Relaxed surfaces of Zn4Se3S (R3m)

Miller indices refer to the conventional cell with roughly a = 4.0 Å, c = 39.3 Å. A slab's termination, or an adsorbate's site, needn't be the most stable one. Unless it was free, the lattice is the bulk crystal's, which may come from another functional.

A (11-20) slab (6 S, 18 Se and 24 Zn atoms), relaxed in r2SCAN:
48
Lattice="6.8541 0 0 2.2847 12.9302 0 0 0 23.8331" pbc="T T F"
Se 4.544 8.79 6.727
Se 6.83 12.105 6.739
Se 2.265 5.471 6.754
S 6.884 2.333 7.052
Zn 6.595 0.134 7.449
Zn 4.303 6.514 7.397
Zn 6.589 9.82 7.381
Zn 2.043 3.245 7.578
Zn 1.215 6.278 8.792
Zn 3.517 9.542 8.798
Zn 5.805 12.864 8.815
Se 8.061 8.736 8.931
Zn 5.764 3.007 8.96
Se 5.765 5.467 8.975
Se 3.519 11.994 8.971
S 3.506 2.27 9.051
S 6.922 2.277 10.933
Se 2.319 5.459 10.867
Se 4.621 8.749 10.877
Se 6.927 12.025 10.867
Zn 2.339 2.993 10.995
Zn 4.619 6.299 10.983
Zn 6.928 9.569 10.959
Zn 2.372 12.861 10.978
Zn 5.766 2.993 12.838
S 3.495 2.277 12.9
Zn 1.192 6.299 12.85
Zn 3.501 9.569 12.874
Zn 5.799 12.861 12.855
Se 5.746 5.459 12.966
Se 8.048 8.749 12.956
Se 3.5 12.025 12.966
S 6.933 2.27 14.782
Zn 2.337 3.007 14.873
Se 2.338 5.467 14.858
Se 4.634 8.736 14.902
Se 6.946 11.994 14.862
Zn 4.642 6.278 15.041
Zn 6.944 9.542 15.036
Zn 2.378 12.864 15.018
Zn 5.47 3.245 16.256
Zn 3.168 0.134 16.384
Zn 7.73 6.514 16.436
Zn 3.162 9.82 16.452
S 3.457 2.333 16.781
Se 5.692 5.471 17.079
Se 7.971 8.79 17.106
Se 3.403 12.105 17.094

A (1 0 -1 16) slab (6 S, 18 Se and 24 Zn atoms), relaxed in r2SCAN with the first 16 atoms held:
48
Lattice="3.9572 0 0 0 22.3889 0 0 0 24" pbc="T T F"
Zn 0 5.593 10.928
Se 1.979 4.169 10.964
S 1.979 9.739 11.003
Zn 0 16.712 11.035
Se 1.979 20.924 11.015
Zn 0 22.346 10.984
Zn 0 11.075 11.092
Se 1.979 15.291 11.066
Se 0 6.967 12.944
Zn 1.979 8.391 12.908
Se 0 1.333 12.995
Zn 1.979 2.755 12.963
S 0 12.537 12.982
Se 0 18.089 13.045
Zn 1.979 19.51 13.014
Zn 1.979 13.873 13.072
Se 1.979 20.796 6.824
Se 1.979 9.541 6.909
Se 1.979 15.155 6.87
S 1.979 4.296 7.061
Zn 0 21.944 7.448
Zn 0 10.689 7.531
Zn 0 16.299 7.497
Zn 0 5.291 7.618
Zn 1.979 2.85 8.864
Zn 1.979 19.569 8.927
Se 0 1.396 8.97
Zn 1.979 8.363 9.048
Zn 1.979 13.94 8.981
Se 0 18.124 9.037
S 0 7.043 9.103
Se 0 12.495 9.093
Se 1.979 4.197 14.949
Se 1.979 9.827 14.897
S 1.979 15.311 14.926
Zn 0 5.643 15.049
Zn 0 11.272 14.982
Zn 0 16.621 15.049
Se 1.979 20.903 15.034
Zn 0 22.36 15.102
Zn 1.979 2.395 16.513
Zn 1.979 8.034 16.473
Zn 1.979 13.625 16.459
Zn 1.979 18.96 16.463
S 0 17.929 16.958
Se 0 6.904 17.13
Se 0 12.496 17.098
Se 0 1.26 17.165

A (11-23) slab (6 S, 18 Se and 24 Zn atoms), relaxed in r2SCAN with the first 18 atoms held:
48
Lattice="6.8541 0 0 -1.1424 13.0807 0 0 0 25.3047" pbc="T T F"
Zn 0 8.917 10.511
Se 0 11.337 10.882
Zn 2.285 12.179 11.011
S 3.427 1.405 11.364
Zn 5.712 2.096 11.469
Se 5.712 4.524 11.841
Zn 1.142 5.36 11.969
Se 1.142 7.781 12.339
Zn 3.427 8.617 12.467
Se 3.427 11.038 12.838
Zn 5.712 11.88 12.966
S 0 1.106 13.319
Zn 2.285 1.796 13.425
Se 2.285 4.224 13.797
Zn 4.569 5.061 13.925
Se 4.569 7.481 14.295
Zn 0 8.318 14.423
Se 0 10.738 14.793
Se -0.114 11.963 6.722
S 3.426 2.047 7.547
Zn 1.818 12.906 7.494
Se 5.643 5.141 7.765
Zn 5.445 2.797 8.199
Se 0.944 8.447 8.288
Zn 0.807 6.101 8.547
Zn -1.045 12.372 8.804
Se 3.425 11.645 8.912
Zn 3.008 9.302 8.99
S 0.032 1.616 9.527
Zn 2.262 2.379 9.484
Se 2.296 4.816 9.919
Zn 4.598 5.642 9.878
Se 4.551 8.061 10.387
Zn 2.345 11.484 14.984
S 3.459 0.777 15.213
Zn 5.72 1.504 15.345
Se 5.702 3.963 15.801
Zn 1.214 4.65 15.922
Se 1.306 7.154 16.185
Zn 3.622 8.206 16.452
Zn 5.384 11.571 16.473
Zn 1.978 1.492 16.782
Se 3.339 10.512 17.008
S 6.801 0.596 17.197
Zn 4.15 4.681 17.46
Zn -0.437 7.061 17.61
Se 2.124 3.596 17.93
Se 4.363 6.873 18.491
